Relaxed structures: Fm-3m SrS(100) on I-43d Th3P4(100)

4 cells of SrS(100) on 1 of Th3P4(100), with [01-1] along [001]; the film is strained by +1.5% and +1.5% in the plane and −0.3% along its normal. The learned potential PET-MAD placed the film on the substrate, for up to three pairs of terminations. DFT then relaxed up to 6 Å on each side of the interface, with the rest of the substrate held and the rest of the film rigid, and the same atoms of each slab alone.

The interface (44 P, 24 S, 24 Sr and 33 Th atoms), relaxed in r2SCAN+rVV10:
125
Lattice="8.6495 0 0 0 8.6495 0 0 0 53.76" pbc="T T F"
Th 4.012 1.067 6.692
P 3.296 7.074 6.859
P 1.468 1.735 7.053
Th 2.147 4.501 7.66
P 4.912 3.606 7.77
P 8.042 4.973 7.934
Th 5.563 6.391 8.519
Th 7.559 2.199 8.558
P 4.982 0.603 9.229
P 7.952 8.011 9.18
Th 2.078 8.625 9.567
P 1.489 2.854 10.068
P 2.863 5.871 10.051
Th 4.309 3.215 10.699
Th 8.644 5.421 10.723
P 7.156 2.82 11.334
P 5.806 5.821 11.34
Th 6.491 8.647 11.756
P 3.647 0.678 12.174
P 0.678 7.971 12.174
Th 1.081 2.162 12.852
Th 3.244 6.487 12.852
P 3.647 3.647 13.53
P 0.678 5.003 13.53
Th 6.487 4.325 13.933
P 7.165 1.484 14.336
P 5.809 7.165 14.336
Th 4.325 1.081 15.014
Th 0 7.568 15.014
P 1.484 1.484 15.693
P 2.841 7.165 15.693
Th 2.162 4.325 16.096
P 5.003 3.647 16.498
P 7.971 5.003 16.498
Th 7.568 2.162 17.177
Th 5.406 6.487 17.177
P 5.003 0.678 17.855
P 7.971 7.971 17.855
Th 2.162 0 18.258
P 1.484 2.841 18.661
P 2.841 5.809 18.661
Th 4.325 3.244 19.339
Th 0 5.406 19.339
P 7.165 2.841 20.017
P 5.809 5.809 20.017
Th 6.487 0 20.42
P 3.647 0.678 20.823
P 0.678 7.971 20.823
Th 1.081 2.162 21.501
Th 3.244 6.487 21.501
P 3.647 3.647 22.18
P 0.678 5.003 22.18
Th 6.487 4.325 22.583
P 7.165 1.484 22.986
P 5.809 7.165 22.986
Th 4.325 1.081 23.664
Th 0 7.568 23.664
P 1.484 1.484 24.342
P 2.841 7.165 24.342
Th 2.15 4.339 24.741
P 5.013 3.64 25.157
P 7.973 5.008 25.189
Th 7.58 2.139 25.833
Th 5.42 6.498 25.828
P 4.963 0.706 26.466
P 7.945 7.955 26.459
Th 2.166 8.556 26.885
P 1.52 2.853 27.218
P 2.834 5.801 27.363
Th 4.346 3.359 27.941
Th 0 5.314 28.058
P 5.816 5.877 28.717
P 7.144 2.726 28.793
Th 6.316 8.631 28.934
P 3.619 1.002 29.428
P 0.47 7.766 29.38
Th 1.026 1.8 29.822
Sr 3.356 6.708 30.798
S 1.152 4.368 31.28
S 5.742 0.202 31.966
Sr 7.769 6.741 32.035
S 5.377 4.699 32.208
Sr 3.583 2.391 32.266
Sr 7.402 2.647 32.288
S 1.098 0.685 32.364
Sr 5.52 0.215 35.096
Sr 5.464 4.719 35.147
S 7.743 6.757 35.065
Sr 1.214 0.303 35.184
S 3.393 2.464 35.166
S 7.648 2.527 35.167
Sr 1.251 4.644 35.177
S 3.314 6.808 35.172
S 1.201 0.311 38.137
S 5.526 0.311 38.137
Sr 3.363 2.474 38.137
Sr 7.688 2.474 38.137
S 1.201 4.636 38.137
S 5.526 4.636 38.137
Sr 3.363 6.799 38.137
Sr 7.688 6.799 38.137
Sr 1.201 0.311 41.141
Sr 5.526 0.311 41.141
S 3.363 2.474 41.141
S 7.688 2.474 41.141
Sr 1.201 4.636 41.141
Sr 5.526 4.636 41.141
S 3.363 6.799 41.141
S 7.688 6.799 41.141
S 1.203 0.315 44.135
S 5.528 0.315 44.135
Sr 3.369 2.478 44.148
Sr 7.694 2.478 44.148
S 1.203 4.64 44.135
S 5.528 4.64 44.135
Sr 3.369 6.803 44.148
Sr 7.694 6.803 44.148
Sr 1.204 0.314 47.072
Sr 5.529 0.314 47.072
S 3.366 2.477 47.119
S 7.691 2.477 47.119
Sr 1.204 4.638 47.072
Sr 5.529 4.638 47.072
S 3.366 6.801 47.119
S 7.691 6.801 47.119

The strained slab of Fm-3m SrS(100) alone (24 S and 24 Sr atoms), relaxed in r2SCAN+rVV10:
48
Lattice="8.6495 0 0 0 8.6495 0 0 0 28" pbc="T T F"
S 1.194 0.319 6.518
S 5.522 0.321 6.516
S 1.195 4.644 6.516
S 5.521 4.642 6.518
Sr 3.36 2.484 6.566
Sr 7.682 2.481 6.565
Sr 3.361 6.807 6.565
Sr 7.685 6.805 6.566
Sr 1.193 0.319 9.491
Sr 5.519 0.319 9.491
S 3.354 2.483 9.507
S 7.681 2.482 9.507
Sr 1.193 4.643 9.49
Sr 5.519 4.643 9.492
S 3.355 6.807 9.508
S 7.68 6.806 9.506
S 1.193 0.317 12.502
S 5.518 0.317 12.502
Sr 3.355 2.48 12.502
Sr 7.68 2.48 12.502
S 1.193 4.642 12.502
S 5.518 4.642 12.502
Sr 3.355 6.804 12.502
Sr 7.68 6.804 12.502
Sr 1.193 0.317 15.506
Sr 5.518 0.317 15.506
S 3.355 2.48 15.506
S 7.68 2.48 15.506
Sr 1.193 4.642 15.506
Sr 5.518 4.642 15.506
S 3.355 6.804 15.506
S 7.68 6.804 15.506
S 1.195 0.321 18.499
S 5.52 0.321 18.499
Sr 3.361 2.484 18.513
Sr 7.686 2.484 18.513
S 1.195 4.646 18.499
S 5.52 4.646 18.499
Sr 3.361 6.809 18.513
Sr 7.686 6.809 18.513
Sr 1.196 0.319 21.437
Sr 5.521 0.319 21.437
Sr 1.196 4.644 21.437
Sr 5.521 4.644 21.437
S 3.358 2.482 21.484
S 7.683 2.482 21.484
S 3.358 6.807 21.484
S 7.683 6.807 21.484
